Relaxed crystal structures

GdRh6Sb4 (P-6m2), relaxed in r2SCAN:
{"group": "P-6m2", "cell": {"a": 7.584, "c": 4.002}, "sites": [["Gd", "1a", 0, 0, 0], ["Rh", "3j", 0.5347, 0.4653, 0], ["Rh", "3k", 0.1993, 0.8007, 0.5], ["Sb", "1c", "1/3", "2/3", 0], ["Sb", "3k", 0.8094, 0.1906, 0.5]]}

GdCo2Ni4Si4 (Amm2), relaxed in r2SCAN:
{"group": "Amm2", "cell": {"a": 3.659, "b": 6.588, "c": 11.344}, "sites": [["Gd", "2a", 0, 0, 0], ["Ni", "2a", 0, 0, 0.5362], ["Ni", "4d", 0, 0.8016, 0.7348], ["Ni", "2b", 0.5, 0, 0.2053], ["Co", "4e", 0.5, 0.3095, 0.8978], ["Si", "2a", 0, 0, 0.3355], ["Si", "2b", 0.5, 0, 0.8051], ["Si", "4e", 0.5, 0.296, 0.0988]]}

GdCu3Al2 (Cmmm), relaxed in r2SCAN:
{"group": "Cmmm", "cell": {"a": 5.259, "b": 8.778, "c": 4.117}, "sites": [["Gd", "2a", 0, 0, 0], ["Cu", "4i", 0, 0.3374, 0], ["Cu", "2c", 0.5, 0, 0.5], ["Al", "4f", 0.25, 0.25, 0.5]]}

GdFeNi5Si4 (Amm2), relaxed in r2SCAN:
{"group": "Amm2", "cell": {"a": 3.692, "b": 6.56, "c": 11.424}, "sites": [["Gd", "2a", 0, 0, 0], ["Fe", "2a", 0, 0, 0.5331], ["Ni", "4d", 0, 0.8042, 0.7327], ["Ni", "2b", 0.5, 0, 0.2018], ["Ni", "4e", 0.5, 0.3081, 0.8935], ["Si", "2a", 0, 0, 0.3305], ["Si", "2b", 0.5, 0, 0.8002], ["Si", "4e", 0.5, 0.2996, 0.0965]]}

GdCo2Ni4Si4 (C2/m), relaxed in r2SCAN:
{"group": "C2/m", "cell": {"a": 8.677, "b": 4.908, "c": 6.941, "beta": 114.54}, "sites": [["Gd", "2a", 0, 0, 0], ["Co", "4i", 0.5978, 0, 0.2965], ["Ni", "8j", 0.3565, 0.2448, 0.3033], ["Si", "4i", 0.3293, 0, -0.0102], ["Si", "4i", 0.1475, 0, 0.4204]]}

GdFeNi4Si3 (P4/mmm), relaxed in r2SCAN:
{"group": "P4/mmm", "cell": {"a": 3.984, "c": 7.528}, "sites": [["Gd", "1a", 0, 0, 0], ["Ni", "4i", 0, 0.5, 0.3212], ["Fe", "1d", 0.5, 0.5, 0.5], ["Si", "2h", 0.5, 0.5, 0.1587], ["Si", "1b", 0, 0, 0.5]]}

GdCo4ZnSi3 (P4/mmm), relaxed in r2SCAN:
{"group": "P4/mmm", "cell": {"a": 3.867, "c": 7.764}, "sites": [["Gd", "1a", 0, 0, 0], ["Co", "4i", 0, 0.5, 0.3158], ["Zn", "1d", 0.5, 0.5, 0.5], ["Si", "2h", 0.5, 0.5, 0.1602], ["Si", "1b", 0, 0, 0.5]]}

GdCo4ZnSi3 (I4mm), relaxed in r2SCAN:
{"group": "I4mm", "cell": {"a": 3.877, "c": 15.469}, "sites": [["Gd", "2a", 0, 0, 0], ["Co", "4b", 0, 0.5, 0.1604], ["Co", "4b", 0, 0.5, 0.3449], ["Zn", "2a", 0, 0, 0.7568], ["Si", "2a", 0, 0, 0.2472], ["Si", "2a", 0, 0, 0.4218], ["Si", "2a", 0, 0, 0.583]]}

GdFe2Co4Si2 (P4/mmm), relaxed in r2SCAN:
{"group": "P4/mmm", "cell": {"a": 3.992, "c": 7.611}, "sites": [["Gd", "1a", 0, 0, 0], ["Co", "4i", 0, 0.5, 0.3174], ["Fe", "1d", 0.5, 0.5, 0.5], ["Fe", "1b", 0, 0, 0.5], ["Si", "2h", 0.5, 0.5, 0.161]]}
